Relaxed structures from a DFT study of these cases:
- tricarbonyl(trimethylenemethane)ruthenium adsorbed on a full inhibitor layer of 1-hexyne (bound by BuCCH → C6H9* + ½ H2; 6.3 per nm²) on bare Ru(0001)
- the reaction Ru(tmm)(CO)3 → Ru(tmm)(CO)2* + CO* (Ru(tmm)(CO)3 = tricarbonyl(trimethylenemethane)ruthenium) at a full inhibitor layer of 1-hexyne (bound by BuCCH → C6H9* + ½ H2; 6.3 per nm²) on bare Ru(0001)
- the reaction Ru(tmm)(CO)3 → C7H5O3Ru* + H* (by C-H scission; Ru(tmm)(CO)3 = tricarbonyl(trimethylenemethane)ruthenium) at a full inhibitor layer of 1-hexyne (bound by BuCCH → C6H9* + ½ H2; 6.3 per nm²) on bare Ru(0001)
- tricarbonyl(trimethylenemethane)ruthenium adsorbed on a full inhibitor layer of 1-hexyne (bound by BuCCH → C6H9* + ½ H2; 6.3 per nm²), less one molecule per cell, on bare Ru(0001)
- the reaction Ru(tmm)(CO)3 → C7H5O3Ru* + H* (by C-H scission; Ru(tmm)(CO)3 = tricarbonyl(trimethylenemethane)ruthenium) at a full inhibitor layer of 1-hexyne (bound by BuCCH → C6H9* + ½ H2; 6.3 per nm²), less one molecule per cell, on bare Ru(0001)
- the reaction Ru(tmm)(CO)3 → Ru(tmm)(CO)2* + CO* (Ru(tmm)(CO)3 = tricarbonyl(trimethylenemethane)ruthenium) at a full inhibitor layer of 1-hexyne (bound by BuCCH → C6H9* + ½ H2; 6.3 per nm²), less one molecule per cell, on bare Ru(0001)

They can include metastable forms and reference structures, such as a clean host or a free molecule. Learned potentials proposed many of the starting structures, and made any amorphous part.

A slab (C54H81Ru100), relaxed in r2SCAN+rVV10 with the first 50 atoms held:
235
Lattice="13.485 0 0 -6.7425 11.6784 0 0 0 27.5" pbc="T T F"
Ru 0 1.557 6
Ru 2.697 1.557 6
Ru 5.394 1.557 6
Ru 8.091 1.557 6
Ru 10.788 1.557 6
Ru -1.349 3.893 6
Ru 1.348 3.893 6
Ru 4.045 3.893 6
Ru 6.742 3.893 6
Ru 9.439 3.893 6
Ru -2.697 6.229 6
Ru 0 6.229 6
Ru 2.697 6.229 6
Ru 5.394 6.229 6
Ru 8.091 6.229 6
Ru -4.046 8.564 6
Ru -1.349 8.564 6
Ru 1.348 8.564 6
Ru 4.045 8.564 6
Ru 6.742 8.564 6
Ru -5.394 10.9 6
Ru -2.697 10.9 6
Ru 0 10.9 6
Ru 2.697 10.9 6
Ru 5.394 10.9 6
Ru 1.348 0.779 8.126
Ru 4.045 0.779 8.126
Ru 6.742 0.779 8.126
Ru 9.439 0.779 8.126
Ru 12.136 0.779 8.126
Ru 0 3.114 8.126
Ru 2.697 3.114 8.126
Ru 5.394 3.114 8.126
Ru 8.091 3.114 8.126
Ru 10.788 3.114 8.126
Ru -1.349 5.45 8.126
Ru 1.348 5.45 8.126
Ru 4.045 5.45 8.126
Ru 6.742 5.45 8.126
Ru 9.439 5.45 8.126
Ru -2.697 7.786 8.126
Ru 0 7.786 8.126
Ru 2.697 7.786 8.126
Ru 5.394 7.786 8.126
Ru 8.091 7.786 8.126
Ru -4.046 10.121 8.126
Ru -1.349 10.121 8.126
Ru 1.348 10.121 8.126
Ru 4.045 10.121 8.126
Ru 6.742 10.121 8.126
Ru 5.401 1.549 10.224
Ru 2.701 1.565 10.224
Ru 8.082 1.551 10.227
Ru -1.34 3.899 10.22
Ru 1.353 3.887 10.231
Ru 4.042 3.905 10.224
Ru 9.439 3.904 10.22
Ru -2.685 6.228 10.228
Ru 2.699 6.227 10.22
Ru 5.402 6.228 10.223
Ru 8.08 6.227 10.22
Ru -4.043 8.574 10.224
Ru -1.34 8.558 10.225
Ru 1.336 8.565 10.228
Ru 4.053 8.57 10.206
Ru -5.403 10.9 10.229
Ru -2.699 10.906 10.224
Ru 2.696 10.905 10.229
Ru 5.403 10.899 10.202
Ru -0.002 1.561 10.26
Ru 10.796 1.555 10.253
Ru 6.748 3.932 10.271
Ru -0.002 6.249 10.283
Ru 6.747 8.6 10.273
Ru 0.006 10.926 10.285
Ru 4.054 0.726 12.323
Ru 9.404 0.715 12.34
Ru 0.088 3.066 12.346
Ru 2.654 3.111 12.282
Ru 5.363 3.14 12.325
Ru 8.131 3.109 12.343
Ru 10.752 3.068 12.311
Ru 1.418 5.413 12.291
Ru 4.038 5.377 12.33
Ru 9.404 5.411 12.309
Ru -2.682 7.718 12.317
Ru 2.699 7.737 12.295
Ru 5.357 7.802 12.341
Ru 8.124 7.783 12.335
Ru -4.072 10.068 12.342
Ru -1.388 10.117 12.347
Ru 4.076 10.086 12.3
Ru 1.393 0.821 12.352
Ru 12.116 0.894 12.447
Ru -1.371 5.418 12.383
Ru 1.388 10.088 12.38
Ru 6.732 0.669 12.593
Ru 6.764 5.353 12.606
Ru -0.006 7.66 12.562
Ru 6.742 10.027 12.598
C -1.336 3.899 13.617
C 5.244 1.827 13.687
C 8.238 1.776 13.735
C 5.216 6.472 13.712
C 1.507 8.688 13.75
C -1.514 8.787 13.718
C 5.231 11.121 13.693
C 8.258 6.481 13.754
C -5.213 11.193 13.758
C -1.307 2.572 14.007
C 5.187 5.195 14.137
C 1.567 7.372 14.068
C -1.542 7.499 14.124
C 8.25 0.494 14.153
C 5.133 0.569 14.151
C 8.36 5.216 14.183
C -5.208 9.912 14.164
C 5.13 9.87 14.159
H 2.719 5.955 15.104
H 1.015 5.633 15.155
C 1.749 6.448 15.229
H 9.642 3.982 15.281
H -4.38 8.374 15.342
H 12.775 1.112 15.436
C 12.176 2.025 15.409
C 8.666 4.464 15.433
H 3.795 8.832 15.379
C -5.167 9.128 15.431
C 4.874 0.067 15.525
H 7.967 3.63 15.535
H 4.116 4.02 15.524
C 5.076 4.548 15.474
H -2.52 6.194 15.47
C -1.657 6.868 15.469
H 7.395 8.544 15.497
C 4.812 9.235 15.468
H -2.187 10.7 15.499
H 0.744 10.732 15.497
H 2.469 10.877 15.52
C 1.551 11.47 15.468
H 11.146 1.709 15.627
H 5.838 3.766 15.565
H -0.795 6.219 15.649
H 5.443 8.358 15.633
H 2.839 0.706 15.871
H 4.009 1.997 15.906
H 5.806 0.099 16.097
C 3.842 0.965 16.224
H 0.239 3.199 16.335
H -1.352 3.942 16.404
H 6.039 6.207 16.446
H -2.692 8.486 16.448
H 4.324 11.106 16.425
H 7.42 1.493 16.467
C -0.826 2.984 16.491
H -0.958 8.641 16.464
C 5.187 5.543 16.627
H 4.311 6.2 16.635
H 9.267 6.197 16.595
C 1.687 7.085 16.614
C -1.77 7.912 16.579
C 8.203 0.747 16.658
H 9.139 1.314 16.739
C 8.7 5.271 16.733
H 0.795 7.71 16.706
H 2.542 7.756 16.732
C -4.981 9.946 16.706
C 4.89 10.196 16.654
H -5.596 10.852 16.66
H -3.947 10.29 16.773
H 5.924 10.522 16.796
H 7.693 5.579 17.011
H 0.836 5.376 17.595
H 2.58 5.383 17.578
C 3.92 0.912 17.743
H 10.389 4.347 17.679
C 1.706 6.031 17.714
H 8.917 3.413 17.781
H 7.128 8.752 17.838
H 3.303 9.315 17.79
H -0.549 1.411 17.932
C -1.049 2.386 17.876
H 6.219 4.199 17.946
C 9.312 4.432 17.853
C 8.148 9.139 17.948
C 4.355 9.579 17.939
H 0.197 11.204 17.892
C 7.91 0.031 17.97
H 11.366 2.176 17.997
H 2.766 2.722 18.04
C 5.335 4.85 17.974
C -1.735 7.306 17.972
H -4.689 8.255 18.008
H 1.811 1.247 18.099
H 4.881 1.332 18.067
H 4.482 4.182 18.137
H -0.87 6.643 18.057
H -2.611 6.668 18.111
H 4.874 8.634 18.14
H 1.905 10.916 18.126
H -2.829 11.552 18.094
C 2.773 1.682 18.383
H 3.987 11.464 18.942
H 7.172 1.774 19.029
C -0.572 3.275 19.015
H 0.506 3.444 18.956
H -1.062 4.253 18.982
H 6.303 6.503 18.99
H -2.549 9.035 18.988
H -0.789 8.984 18.965
C 5.448 5.835 19.129
C 1.722 6.629 19.114
C -1.687 8.368 19.061
C 4.477 10.506 19.14
C 7.905 0.973 19.165
H 4.553 6.455 19.196
H 2.567 7.31 19.239
C -5.235 9.949 19.234
H -5.847 10.852 19.173
H 8.882 1.447 19.3
C 9.049 4.962 19.256
H 0.815 7.204 19.31
H 9.326 6.015 19.354
H -4.211 10.273 19.426
H 5.521 10.716 19.372
H 2.83 1.686 19.473
H 7.991 4.882 19.51
H 1.799 5.855 19.881
H -0.786 2.828 19.988
H 9.614 4.4 20.003
H 4.017 10.073 20.031
H 7.66 0.449 20.091
H 5.574 5.328 20.087
H -1.689 7.928 20.06
H 7.914 9.374 20.1

A slab (C54H81Ru100), relaxed in r2SCAN+rVV10 with the first 50 atoms held:
235
Lattice="13.485 0 0 -6.7425 11.6784 0 0 0 27.5" pbc="T T F"
Ru 0 1.557 6
Ru 2.697 1.557 6
Ru 5.394 1.557 6
Ru 8.091 1.557 6
Ru 10.788 1.557 6
Ru -1.349 3.893 6
Ru 1.348 3.893 6
Ru 4.045 3.893 6
Ru 6.742 3.893 6
Ru 9.439 3.893 6
Ru -2.697 6.229 6
Ru 0 6.229 6
Ru 2.697 6.229 6
Ru 5.394 6.229 6
Ru 8.091 6.229 6
Ru -4.046 8.564 6
Ru -1.349 8.564 6
Ru 1.348 8.564 6
Ru 4.045 8.564 6
Ru 6.742 8.564 6
Ru -5.394 10.9 6
Ru -2.697 10.9 6
Ru 0 10.9 6
Ru 2.697 10.9 6
Ru 5.394 10.9 6
Ru 1.348 0.779 8.126
Ru 4.045 0.779 8.126
Ru 6.742 0.779 8.126
Ru 9.439 0.779 8.126
Ru 12.136 0.779 8.126
Ru 0 3.114 8.126
Ru 2.697 3.114 8.126
Ru 5.394 3.114 8.126
Ru 8.091 3.114 8.126
Ru 10.788 3.114 8.126
Ru -1.349 5.45 8.126
Ru 1.348 5.45 8.126
Ru 4.045 5.45 8.126
Ru 6.742 5.45 8.126
Ru 9.439 5.45 8.126
Ru -2.697 7.786 8.126
Ru 0 7.786 8.126
Ru 2.697 7.786 8.126
Ru 5.394 7.786 8.126
Ru 8.091 7.786 8.126
Ru -4.046 10.121 8.126
Ru -1.349 10.121 8.126
Ru 1.348 10.121 8.126
Ru 4.045 10.121 8.126
Ru 6.742 10.121 8.126
Ru 8.084 1.55 10.223
Ru 2.701 1.569 10.217
Ru 5.403 1.552 10.224
Ru -1.342 3.899 10.221
Ru 1.356 3.891 10.227
Ru 4.046 3.904 10.229
Ru 9.443 3.903 10.222
Ru -2.686 6.227 10.224
Ru 2.697 6.231 10.228
Ru 5.401 6.228 10.222
Ru 8.078 6.226 10.222
Ru -4.044 8.571 10.219
Ru -1.338 8.558 10.221
Ru 1.338 8.561 10.232
Ru 4.05 8.569 10.216
Ru -5.405 10.9 10.221
Ru -2.698 10.905 10.215
Ru 2.704 10.904 10.231
Ru 5.401 10.896 10.21
Ru -0.007 1.561 10.255
Ru 10.798 1.555 10.251
Ru 6.741 3.93 10.273
Ru -0.001 6.25 10.288
Ru 6.745 8.6 10.277
Ru 0.006 10.928 10.277
Ru 4.056 0.729 12.308
Ru 9.403 0.718 12.338
Ru 1.391 0.831 12.332
Ru 0.079 3.067 12.333
Ru 2.651 3.11 12.279
Ru 5.357 3.127 12.345
Ru 8.127 3.11 12.329
Ru 10.748 3.065 12.317
Ru 1.414 5.411 12.298
Ru 4.033 5.375 12.334
Ru 9.402 5.413 12.305
Ru -2.68 7.722 12.308
Ru 2.697 7.731 12.32
Ru 5.36 7.787 12.347
Ru 8.126 7.786 12.339
Ru -4.071 10.072 12.316
Ru -1.387 10.118 12.338
Ru 4.08 10.079 12.328
Ru -1.374 5.414 12.378
Ru 1.386 10.099 12.362
Ru 12.114 0.885 12.458
Ru 6.729 0.671 12.588
Ru 6.765 5.35 12.604
Ru -0.022 7.653 12.585
Ru 6.753 10.027 12.602
C -1.349 3.896 13.617
C 5.214 1.8 13.718
C 8.223 1.789 13.726
C 5.222 6.442 13.718
C 1.499 8.732 13.731
C -1.524 8.801 13.723
C 5.233 11.116 13.721
C -5.199 11.222 13.732
C 8.257 6.486 13.762
C -1.231 2.574 14.009
C 5.141 0.525 14.134
C 5.18 5.161 14.136
C 1.538 7.429 14.101
C -1.594 7.527 14.149
C 8.261 0.513 14.152
C 8.358 5.217 14.175
C -5.163 9.945 14.151
C 5.202 9.853 14.168
H 9.759 4.144 15.282
H 2.351 5.851 15.267
H 4.429 8.283 15.334
H -0.43 1.146 15.355
C -1.066 2.035 15.402
H 8.154 3.504 15.401
H 4.195 3.81 15.428
C 8.708 4.446 15.4
C 5.076 4.462 15.449
C 1.614 6.656 15.377
H 2.366 10.706 15.375
H -2.846 11.063 15.369
C -1.857 11.529 15.434
H -1.326 5.933 15.542
H 0.658 6.146 15.533
H -2.929 6.594 15.454
C -1.87 6.879 15.464
H 8.004 8.338 15.512
H -3.866 8.962 15.462
C 5.126 9.115 15.457
C -4.917 9.274 15.457
C 1.609 11.489 15.459
H 5.927 3.78 15.556
H 6.092 8.63 15.628
H -1.166 10.693 15.566
H 0.674 10.949 15.633
H 11.439 1.685 15.75
H 0.478 3.401 16.018
C -0.478 3.023 16.403
H 4.167 1.569 16.512
H -1.139 3.892 16.504
H -2.128 8.724 16.548
C 8.645 0.731 16.642
C 4.938 0.797 16.63
H 9.679 1.089 16.582
H 5.898 1.326 16.64
H 8.012 1.623 16.576
C 5.007 5.403 16.648
H 4.087 5.991 16.605
H 5.825 6.129 16.593
C 1.94 7.511 16.605
H 2.983 7.83 16.566
H 1.353 8.435 16.572
H 3.684 10.186 16.646
H -4.645 11.099 16.573
C 8.534 5.148 16.745
H 8.889 6.182 16.691
C -1.594 7.777 16.671
H -0.534 8.04 16.699
C 4.749 9.952 16.679
C -5.202 10.159 16.668
H 7.229 10.447 16.673
H 5.27 10.916 16.658
H 7.475 5.203 16.998
H 0.364 1.479 17.633
H 9.049 3.314 17.725
H 10.355 4.469 17.662
C -0.268 2.366 17.763
C 9.276 4.379 17.834
C 4.731 0.053 17.94
H 5.926 3.942 17.929
H 2.271 5.849 17.932
H 0.626 6.426 17.902
C 1.667 6.764 17.903
H -3.089 6.928 17.941
H -3.766 9.219 17.94
H -2.985 11.241 17.914
C 8.407 0.035 17.975
H 4.182 3.984 18.035
C 5.068 4.627 17.959
C -2.014 7.117 17.977
H 4.567 8.239 17.964
H 8.138 8.494 18.026
H 6.138 8.976 17.984
C 5.072 9.21 17.971
C -4.831 9.461 17.969
H 2.21 10.765 17.987
H -1.28 10.919 18.015
H 0.608 11.446 18.048
H 12.251 2 18.137
H -1.542 6.13 18.052
H 1.33 3.664 18.436
C 0.361 3.298 18.788
H -0.272 4.173 18.968
H 9.86 1.16 19.131
H 4.04 1.716 19.148
H 6.04 6.179 19.119
C 1.936 7.6 19.147
H 1.422 8.563 19.089
C 4.818 0.948 19.167
C 8.806 0.875 19.179
H 5.783 1.461 19.214
H 8.22 1.797 19.227
C 8.927 4.823 19.247
C 5.17 5.519 19.187
C -1.685 7.931 19.221
H -2.167 8.911 19.198
C 4.702 9.982 19.229
C -5.138 10.286 19.211
H 5.127 10.99 19.209
H -4.627 11.252 19.183
H 4.286 6.15 19.291
H 2.998 7.816 19.264
H -0.612 8.099 19.31
H 3.622 10.091 19.333
H 7.279 10.49 19.295
H 9.091 5.896 19.384
H 7.876 4.623 19.469
H 0.52 2.798 19.746
H 9.53 4.297 19.99
H 8.648 0.335 20.115
H 4.698 0.377 20.09
H 5.267 4.931 20.103
H 1.599 7.092 20.053
H -2.017 7.419 20.127
H 5.07 9.482 20.127
H -4.824 9.771 20.122

A slab (C61H87O3Ru101), relaxed in r2SCAN+rVV10 with the first 50 atoms held:
252
Lattice="13.485 0 0 -6.7425 11.6784 0 0 0 32.5" pbc="T T F"
Ru 0 1.557 6
Ru 2.697 1.557 6
Ru 5.394 1.557 6
Ru 8.091 1.557 6
Ru 10.788 1.557 6
Ru -1.349 3.893 6
Ru 1.348 3.893 6
Ru 4.045 3.893 6
Ru 6.742 3.893 6
Ru 9.439 3.893 6
Ru -2.697 6.229 6
Ru 0 6.229 6
Ru 2.697 6.229 6
Ru 5.394 6.229 6
Ru 8.091 6.229 6
Ru -4.046 8.564 6
Ru -1.349 8.564 6
Ru 1.348 8.564 6
Ru 4.045 8.564 6
Ru 6.742 8.564 6
Ru -5.394 10.9 6
Ru -2.697 10.9 6
Ru 0 10.9 6
Ru 2.697 10.9 6
Ru 5.394 10.9 6
Ru 1.348 0.779 8.126
Ru 4.045 0.779 8.126
Ru 6.742 0.779 8.126
Ru 9.439 0.779 8.126
Ru 12.136 0.779 8.126
Ru 0 3.114 8.126
Ru 2.697 3.114 8.126
Ru 5.394 3.114 8.126
Ru 8.091 3.114 8.126
Ru 10.788 3.114 8.126
Ru -1.349 5.45 8.126
Ru 1.348 5.45 8.126
Ru 4.045 5.45 8.126
Ru 6.742 5.45 8.126
Ru 9.439 5.45 8.126
Ru -2.697 7.786 8.126
Ru 0 7.786 8.126
Ru 2.697 7.786 8.126
Ru 5.394 7.786 8.126
Ru 8.091 7.786 8.126
Ru -4.046 10.121 8.126
Ru -1.349 10.121 8.126
Ru 1.348 10.121 8.126
Ru 4.045 10.121 8.126
Ru 6.742 10.121 8.126
Ru 5.4 1.55 10.222
Ru 8.082 1.55 10.224
Ru 2.707 1.555 10.212
Ru 10.787 1.562 10.214
Ru -1.331 3.887 10.227
Ru 1.349 3.864 10.232
Ru 4.052 3.897 10.245
Ru 9.438 3.898 10.207
Ru -2.686 6.224 10.214
Ru 5.4 6.219 10.227
Ru 8.081 6.221 10.215
Ru -4.041 8.571 10.21
Ru -1.334 8.556 10.214
Ru 1.347 8.551 10.229
Ru 4.035 8.572 10.213
Ru -5.401 10.892 10.216
Ru -2.696 10.9 10.221
Ru 2.707 10.908 10.212
Ru 5.405 10.895 10.217
Ru 0.008 1.581 10.253
Ru 6.734 3.926 10.282
Ru 2.706 6.223 10.252
Ru 0.01 6.251 10.294
Ru 6.748 8.601 10.256
Ru -0.005 10.927 10.258
Ru 4.072 0.714 12.32
Ru 9.421 0.724 12.318
Ru 1.383 0.781 12.321
Ru 12.116 0.811 12.317
Ru 2.627 3.079 12.35
Ru 8.126 3.122 12.325
Ru 10.8 3.064 12.299
Ru -1.38 5.431 12.345
Ru 1.383 5.387 12.317
Ru 9.415 5.395 12.3
Ru -2.676 7.724 12.291
Ru 2.688 7.722 12.348
Ru 5.371 7.813 12.303
Ru 8.13 7.788 12.31
Ru -4.077 10.069 12.315
Ru -1.381 10.097 12.333
Ru 1.386 10.138 12.303
Ru 4.077 10.077 12.321
Ru 5.394 3.057 12.392
Ru 4.089 5.434 12.389
Ru 6.738 0.668 12.577
Ru 0.014 3.046 12.559
Ru 6.749 5.35 12.636
Ru 0.004 7.667 12.588
Ru 6.759 10.025 12.597
H 3.94 3.818 13.267
C 8.257 1.811 13.716
C -1.468 4.061 13.73
C 8.278 6.494 13.713
C -1.507 8.739 13.711
C 1.516 8.868 13.696
C -5.229 11.178 13.749
C 5.246 11.179 13.698
C 5.293 1.704 13.794
C 5.254 6.609 13.759
C 1.566 3.691 13.984
C 8.261 0.535 14.134
C 11.832 2.798 14.141
C 8.323 5.221 14.14
C -1.578 7.461 14.123
C 5.13 0.433 14.179
H 1.426 4.824 14.167
C 1.525 7.616 14.171
C -5.17 9.91 14.172
C 5.21 9.926 14.162
C 5.288 5.387 14.275
H 2.851 1.49 15.09
H 10.959 1.197 15.189
H -2.794 10.738 15.219
C 1.399 3.071 15.282
H -2.805 6.235 15.286
H -3.955 8.682 15.347
H -1.11 10.411 15.317
C 11.67 2.001 15.389
H 9.568 4.106 15.368
C 8.562 4.527 15.428
H -1.141 5.816 15.366
C -1.808 6.679 15.369
H 7.863 8.25 15.39
H 4.254 8.577 15.447
C -4.959 9.118 15.415
H 2.4 10.823 15.443
C -1.829 11.233 15.369
C 1.56 11.522 15.446
H 7.899 3.661 15.506
H 4.467 3.88 15.499
C 1.558 7.06 15.547
C 5.091 9.278 15.491
H 0.677 10.886 15.541
H 12.622 1.486 15.561
C 5.109 4.762 15.61
H 2.342 6.304 15.622
C 2.037 1.854 15.707
H 0.625 6.525 15.729
H 5.968 8.647 15.666
H 6.067 4.357 15.943
H 1.392 1.057 16.069
H 0.263 4.665 16.228
H 4.278 6.675 16.231
C 0.619 3.648 16.337
H 9.331 1.354 16.546
H 7.603 1.564 16.538
H 2.673 8.652 16.504
H 0.952 8.892 16.503
C 8.394 0.81 16.621
C 8.429 5.435 16.647
H 7.488 5.98 16.574
H 9.205 6.203 16.622
C 1.725 8.127 16.633
H 3.955 10.775 16.562
H 5.671 11.049 16.583
C 11.254 2.763 16.653
H 10.176 2.884 16.657
H -1.829 3.776 16.653
C 4.525 5.717 16.688
C -1.684 7.445 16.678
H -0.748 8.003 16.7
H -2.47 8.199 16.734
C 4.916 10.261 16.652
C 4.951 0.179 16.757
H -0.09 2.992 16.8
C -5.113 9.845 16.75
H 7.402 10.341 16.802
H -4.367 10.64 16.843
H 4.081 0.822 16.888
H 5.827 0.819 16.87
H 3.572 5.287 17.024
Ru 2.344 3.14 17.536
H 6.102 6.767 17.691
H -2.659 10.126 17.691
H -0.926 10.118 17.685
H -0.84 1.531 17.755
H -0.915 5.803 17.83
H -2.649 5.881 17.798
H 7.725 8.076 17.763
H -4.045 8.283 17.766
C -1.792 10.774 17.833
C 11.668 2.002 17.914
C 5.422 5.94 17.908
C -1.756 6.506 17.877
C -4.98 8.834 17.887
C 8.318 0.104 17.963
H 7.692 3.905 17.964
H 9.421 4.062 17.957
C 8.5 4.646 17.952
H 6.046 5.06 18.042
C 1.639 7.502 18.014
H 4.225 8.779 18.024
H 5.948 8.985 18.02
C 5.009 9.54 17.989
H 2.394 11.061 18.029
H 0.664 11.186 18.001
H 10.984 1.163 18.06
C 4.158 2.89 18.112
H 2.46 6.793 18.121
H 0.733 6.898 18.067
C 1.673 1.752 18.567
O 5.212 2.812 18.57
C 1.866 4.379 18.912
H 7.505 1.738 19.13
H -1.001 3.648 19.059
H 0.831 9.19 19.12
C 8.351 1.048 19.156
H 9.261 1.649 19.171
C 11.739 2.856 19.171
C 8.462 5.483 19.225
C 4.739 6.218 19.242
H 4.12 7.113 19.231
C -1.744 7.221 19.221
C 1.653 8.473 19.186
H 2.577 9.05 19.233
C 4.928 10.429 19.223
H 5.714 11.187 19.215
O 1.331 0.918 19.286
H 7.579 6.118 19.273
H 9.332 6.135 19.297
H -0.858 7.846 19.329
H -2.614 7.872 19.335
C -5.041 9.41 19.291
H 3.973 10.951 19.297
C -1.8 11.309 19.257
H 4.045 0.223 19.45
H 10.785 3.338 19.398
H 5.801 0.273 19.452
H 7.515 9.951 19.466
H -4.225 10.11 19.471
H 4.113 5.381 19.551
O 1.418 4.946 19.807
H 12.021 2.255 20.039
H 5.492 6.361 20.021
H -1.749 6.508 20.048
H -4.97 8.615 20.037
H -1.782 10.491 19.982
H 8.303 0.496 20.098
H 8.456 4.84 20.108
H 1.55 7.932 20.129
H 5.048 9.835 20.132
